Relaxed structures: P6/mmm YSi2(10-10) on Pnma PtSi(011)

7 cells of YSi2(10-10) on 3 of PtSi(011), with [1-216] along [11-1]; the film is strained by +3.8% and −0.6% in the plane and −1.5% along its normal. The learned potential PET-MAD placed the film on the substrate, for up to three pairs of terminations. DFT then relaxed up to 6 Å on each side of the interface, with the rest of the substrate held and the rest of the film rigid, and the same atoms of each slab alone.

The interface (48 Pt, 104 Si and 28 Y atoms), relaxed in r2SCAN+rVV10:
180
Lattice="5.6106 6.9418 0 -11.2212 6.9418 0 0 0 38.4" pbc="T T F"
Si -0.97 3.049 6.718
Si -7.446 6.523 6.723
Si -1.835 6.523 6.723
Si 3.776 6.523 6.723
Si -6.581 9.991 6.718
Si -0.97 9.991 6.718
Pt -5.614 5.12 7.535
Pt -0.003 5.12 7.535
Pt -8.42 8.592 7.531
Pt -2.809 8.592 7.531
Pt 2.801 8.592 7.531
Pt -5.614 12.062 7.535
Pt -0.045 1.035 7.769
Pt -2.765 4.506 7.765
Pt 2.845 4.506 7.765
Pt -5.656 7.977 7.769
Pt -0.045 7.977 7.769
Pt -2.765 11.448 7.765
Si -4.596 3.086 8.496
Si 1.015 3.086 8.496
Si -9.436 6.558 8.5
Si -3.825 6.558 8.5
Si 1.786 6.558 8.5
Si -4.596 10.027 8.496
Si -1.773 1.318 9.647
Si -7.383 8.26 9.647
Si -1.773 8.26 9.647
Si -6.643 4.788 9.65
Si -1.032 4.788 9.65
Si -6.643 11.73 9.65
Pt -2.805 3.368 10.518
Pt -5.612 6.839 10.52
Pt -0.002 6.839 10.52
Pt -8.416 10.31 10.518
Pt -2.805 10.31 10.518
Pt -5.612 13.781 10.52
Pt 0.022 2.785 10.782
Pt -8.439 6.256 10.78
Pt -2.829 6.256 10.78
Pt 2.782 6.256 10.78
Pt -5.589 9.727 10.782
Pt 0.022 9.727 10.782
Si -4.616 4.842 11.655
Si 0.995 4.842 11.655
Si -9.411 8.313 11.655
Si -3.8 8.313 11.655
Si 1.81 8.313 11.655
Si -4.616 11.784 11.655
Si -1.808 3.13 12.719
Si -6.609 6.575 12.72
Si -1.021 6.598 12.706
Si 4.584 6.594 12.711
Si -7.396 10.072 12.712
Si -1.814 10.063 12.726
Pt -5.625 8.632 13.546
Pt -0.028 8.626 13.537
Pt -0.018 1.738 13.562
Pt -2.788 5.214 13.577
Pt 2.799 5.181 13.557
Pt -2.761 12.109 13.653
Pt -5.587 4.576 13.79
Pt -8.402 8.059 13.806
Pt -5.591 11.54 13.817
Pt 0.003 4.618 13.892
Pt 2.77 8.072 13.856
Pt -2.821 8.119 13.955
Si -10.183 6.657 14.648
Si -3.813 3.193 14.736
Si 1.764 3.17 14.671
Si -4.592 6.647 14.707
Si 0.975 6.676 14.816
Si -3.796 10.145 14.871
Si -1.026 1.457 15.776
Si 3.759 4.867 15.799
Si -1.775 4.964 15.793
Si -6.622 8.345 15.833
Si -1.024 8.347 15.801
Si -7.48 4.909 15.961
Pt -0.045 10.393 16.408
Pt -5.548 10.364 16.487
Pt -8.483 7.04 16.555
Pt 2.759 6.986 16.599
Pt -2.796 7.066 16.734
Pt -5.678 13.209 16.705
Pt -0.079 3.542 16.81
Pt -8.508 9.834 16.82
Pt -2.847 2.881 16.945
Pt -5.57 6.306 16.877
Pt -0.027 6.441 17.195
Pt -2.756 10.029 17.499
Si 1.82 4.98 17.636
Si 0.841 1.366 17.68
Si -4.683 8.385 17.687
Si -3.425 5.048 17.868
Si 1.025 8.5 17.984
Si -3.964 12.104 17.962
Si 3.53 8.105 18.823
Si -0.688 9.866 18.841
Si -0.984 4.875 18.896
Si -5.5 5.221 19.04
Si 3.096 3.897 19.232
Si -8.916 7.111 19.219
Si -4.604 10.126 19.264
Y -2.592 7.538 20.015
Y 0.423 2.508 20.314
Y -3.409 3.498 20.311
Y 1.324 6.417 20.291
Y -5.975 12.546 20.296
Y -6.698 8.501 20.399
Y -2.227 11.563 20.541
Si 3.58 7.992 21.22
Si -0.293 8.963 21.157
Si -1.145 5.087 21.251
Si -5.069 6.033 21.262
Si 2.765 4.06 21.513
Si -9.245 7.069 21.558
Si -4.268 9.849 21.558
Si -0.112 0.629 22.523
Si 0.735 4.548 22.536
Si -3.097 5.552 22.487
Si -7.084 6.531 22.526
Si 1.631 8.468 22.504
Si -2.191 9.382 22.513
Si -6.364 10.532 22.513
Y -1.612 3.064 23.683
Y -5.516 4.037 23.655
Y 3.225 6.04 23.732
Y -0.741 7 23.715
Y -4.706 7.959 23.723
Y -8.809 8.998 23.723
Y -3.95 11.96 23.751
Si 0.049 0.56 24.839
Si 0.851 4.527 24.839
Si -3.157 5.518 24.839
Si -7.164 6.51 24.839
Si 1.652 8.493 24.839
Si -2.355 9.485 24.839
Si -6.363 10.477 24.839
Si 2.853 4.027 25.969
Si -1.155 5.018 25.969
Si -5.162 6.01 25.969
Si -9.17 7.002 25.969
Si 3.655 7.993 25.969
Si -0.353 8.985 25.969
Si -4.361 9.977 25.969
Y 0.445 2.543 27.084
Y -3.562 3.535 27.084
Y 1.247 6.51 27.084
Y -2.761 7.502 27.084
Y -6.769 8.493 27.084
Y -1.959 11.468 27.084
Y -5.967 12.46 27.084
Si 2.85 4.027 28.28
Si -1.157 5.019 28.28
Si -5.165 6.011 28.28
Si -9.172 7.003 28.28
Si 3.652 7.994 28.28
Si -0.356 8.986 28.28
Si -4.363 9.977 28.28
Si 0.05 0.564 29.445
Si 0.852 4.53 29.445
Si -3.156 5.522 29.445
Si -7.164 6.514 29.445
Si 1.653 8.497 29.445
Si -2.355 9.489 29.445
Si -6.362 10.481 29.445
Y -1.56 3.04 30.647
Y -5.568 4.031 30.647
Y 3.249 6.015 30.647
Y -0.759 7.006 30.647
Y -4.766 7.998 30.647
Y -8.774 8.99 30.647
Y -3.965 11.965 30.647
Si 0.038 0.562 31.719
Si 0.839 4.529 31.719
Si -3.168 5.52 31.719
Si -7.176 6.512 31.719
Si 1.641 8.495 31.719
Si -2.367 9.487 31.719
Si -6.374 10.479 31.719

The strained slab of P6/mmm YSi2(10-10) alone (56 Si and 28 Y atoms), relaxed in r2SCAN+rVV10:
84
Lattice="5.6106 6.9418 0 -11.2212 6.9418 0 0 0 25.92" pbc="T T F"
Si 2.848 3.996 6.697
Si -1.16 4.987 6.697
Si -5.168 5.979 6.697
Si -9.175 6.971 6.697
Si 3.649 7.963 6.697
Si -0.359 8.954 6.697
Si -4.366 9.946 6.697
Y 0.443 2.508 7.794
Y -3.564 3.5 7.795
Y 1.245 6.475 7.794
Y -2.763 7.466 7.795
Y -6.77 8.458 7.795
Y -1.961 11.433 7.795
Y -5.969 12.425 7.794
Si 2.848 3.996 8.952
Si -1.16 4.988 8.953
Si -5.167 5.979 8.953
Si -9.175 6.971 8.952
Si 3.649 7.963 8.952
Si -0.358 8.954 8.952
Si -4.366 9.946 8.952
Si 0.042 0.524 10.096
Si 0.844 4.49 10.096
Si -3.164 5.482 10.096
Si -7.171 6.474 10.096
Si 1.645 8.457 10.096
Si -2.362 9.449 10.096
Si -6.37 10.441 10.096
Y -1.561 3.004 11.296
Y -5.568 3.996 11.296
Y 3.248 5.979 11.296
Y -0.759 6.971 11.296
Y -4.767 7.963 11.296
Y -8.774 8.954 11.296
Y -3.965 11.929 11.296
Si 0.044 0.527 12.398
Si 0.845 4.493 12.398
Si -3.162 5.485 12.398
Si -7.17 6.477 12.398
Si 1.647 8.46 12.398
Si -2.361 9.452 12.398
Si -6.368 10.444 12.398
Si 2.848 3.993 13.528
Si -1.16 4.985 13.528
Si -5.168 5.977 13.528
Si -9.175 6.968 13.528
Si 3.649 7.96 13.528
Si -0.359 8.952 13.528
Si -4.366 9.943 13.528
Y 0.44 2.51 14.643
Y -3.568 3.501 14.643
Y 1.241 6.476 14.643
Y -2.766 7.468 14.643
Y -6.774 8.46 14.643
Y -1.965 11.435 14.643
Y -5.973 12.427 14.643
Si 2.845 3.994 15.839
Si -1.163 4.986 15.839
Si -5.17 5.977 15.839
Si -9.178 6.969 15.839
Si 3.646 7.961 15.839
Si -0.361 8.952 15.839
Si -4.369 9.944 15.839
Si 0.045 0.53 17.005
Si 0.846 4.497 17.005
Si -3.162 5.489 17.005
Si -7.169 6.481 17.005
Si 1.647 8.464 17.005
Si -2.36 9.456 17.005
Si -6.368 10.447 17.005
Y -1.566 3.006 18.206
Y -5.573 3.998 18.206
Y 3.243 5.981 18.206
Y -0.764 6.973 18.206
Y -4.772 7.965 18.206
Y -8.779 8.957 18.206
Y -3.97 11.931 18.206
Si 0.032 0.529 19.278
Si 0.834 4.495 19.278
Si -3.174 5.487 19.278
Si -7.181 6.479 19.278
Si 1.635 8.462 19.278
Si -2.372 9.454 19.278
Si -6.38 10.445 19.278
